Relaxed surfaces of LiReO4 (P-1)

Miller indices refer to the conventional cell with roughly a = 6.9 Å, b = 7.0 Å, c = 7.0 Å, alpha = 85.2°, beta = 78.9°, gamma = 76.9°. A slab's termination, or an adsorbate's site, needn't be the most stable one. Unless it was free, the lattice is the bulk crystal's, which may come from another functional.

A (010) slab (8 Li, 32 O and 8 Re atoms), relaxed in r2SCAN:
48
Lattice="6.9093 0 0 -1.354 6.9094 0 0 0 26.3088" pbc="T T F"
O 2.379 5.018 7.202
O -0.457 5.537 7.282
O 4.536 3.032 7.435
O 5.61 0.419 7.528
O 2.775 0.856 7.467
Li 4.412 5.093 7.621
Li 0.764 0.913 7.836
Re 4.295 1.442 8.043
O 0.596 3.013 7.99
Re 0.89 4.714 8.021
O 4.57 4.779 9.622
O 1.036 5.263 9.648
O 0.863 0.93 9.81
O 4.255 1.449 9.766
Re 4.391 4.787 11.334
Re 0.876 1.525 11.423
O 1.116 3.226 11.446
Li 1.022 5.272 11.7
O 3.06 5.85 11.694
Li 4.249 1.09 11.822
O 4.052 3.187 11.863
O -1.012 5.333 12.01
O 6.251 1.194 12.143
O 2.181 0.777 12.309
O 1.221 5.273 14
O 4.061 4.856 14.165
O 4.415 0.716 14.299
O 6.26 2.863 14.445
Li -0.846 4.96 14.487
O 0.343 0.2 14.615
Li 2.381 0.778 14.609
O 2.287 2.824 14.863
Re 2.526 4.525 14.885
Re 5.921 1.263 14.975
O -0.852 4.601 16.543
O 2.539 5.12 16.498
O 2.367 0.787 16.661
O 5.742 1.271 16.686
Re 2.513 1.335 18.287
O 2.807 3.037 18.318
Re -0.892 4.608 18.266
Li 2.639 5.137 18.473
Li 5.9 0.956 18.687
O 0.628 5.194 18.842
O 4.702 5.631 18.781
O 5.776 3.018 18.874
O 3.859 0.513 19.027
O 1.024 1.032 19.107

A (201) slab (16 Li, 64 O and 16 Re atoms), relaxed in r2SCAN with the first 41 atoms held:
96
Lattice="6.983 0 0 -0.387 14.4382 0 0 0 29.0203" pbc="T T F"
Re 0.846 5.794 11.717
Li 0.142 12.508 11.841
Li 4.769 2.259 11.856
O 2.651 1.827 11.983
O 0.738 7.487 11.991
Re 4.065 8.974 11.98
O 4.918 12.195 12.109
O 0.587 0.023 12.615
Re 1.063 1.674 12.623
O 2.51 9.415 12.557
O 4.775 4.286 12.658
Li 0.474 9.416 12.828
O 0.58 4.987 13.22
O 5.275 9.43 13.158
O 5.308 1.577 13.694
O 0.226 11.573 13.756
Li 5.027 11.586 14.086
O 1.113 2.278 14.256
Re 4.826 4.891 14.291
O 5.301 6.541 14.299
O 2.991 11.587 14.358
O 0.584 8.808 14.806
O 3.237 4.737 14.931
Re 1.437 12.028 14.934
O 4.763 13.516 14.923
Li 1.119 4.305 15.058
Li 5.36 8.494 15.073
Re 5.043 0.771 15.197
O 3.242 8.062 15.2
O 1.329 13.721 15.208
O 5.896 3.991 15.326
O 3.488 1.212 15.774
O 1.178 6.258 15.832
Re 1.654 7.909 15.84
O 5.366 10.521 15.876
Li 1.452 1.213 16.045
O 6.253 1.227 16.375
O 1.171 11.222 16.437
O 5.899 7.812 16.912
O 1.204 3.369 16.974
Li 6.005 3.383 17.303
O 3.776 3.53 7.27
O 5.191 13.721 7.491
O 1.065 13.763 7.576
Li 3.129 13.801 7.929
O 6.071 10.751 8.419
Re 6.585 14.15 8.418
O 3.377 1.128 8.643
O 1.937 10.522 8.625
O 6.884 1.407 8.735
Re 3.357 2.853 8.771
Li 4.002 10.754 8.848
O 1.779 3.393 9.204
O 0.282 8.363 9.249
Re 0.409 10.061 9.312
O 3.684 12.597 9.503
Li 6.827 3.203 9.72
O 6.582 13.308 9.935
O 4.546 3.37 9.968
O 4.336 9.763 10.469
O 6.588 5.301 10.601
Li 4.447 5.282 11.003
O 0.343 10.565 10.987
O 2.397 5.367 11.101
Re 3.847 13.164 11.147
O 4.766 0.357 11.153
O -0.021 2.563 11.594
O 4.175 7.279 11.716
O 2.293 13.056 11.861
O 1.775 8.524 17.471
Re 5.375 11.051 17.541
O 3.961 3.245 17.601
O 5.723 12.742 17.638
O 1.383 0.412 18.01
O 5.804 5.258 18.011
Re 2.436 3.81 18.139
Li 6.143 0.307 18.19
Li 1.707 10.554 18.193
O 3.806 10.738 18.184
O 2.477 5.519 18.313
Re 5.813 6.935 18.409
O 6.537 10.204 18.489
O 3.713 14.351 18.616
Li 2.282 7.312 18.999
O 1.738 12.363 19.116
Re 2.087 14.048 19.106
O 6.129 2.12 19.18
O 4.357 7.385 19.233
O 0.232 7.256 19.365
O 2.093 3.099 19.672
O 2.229 0.225 20.696
Re 5.922 2.732 20.809
O 5.909 4.437 20.761
Li 2.32 2.05 21.345
O 4.405 2.188 21.454
O 0.267 2.209 21.79
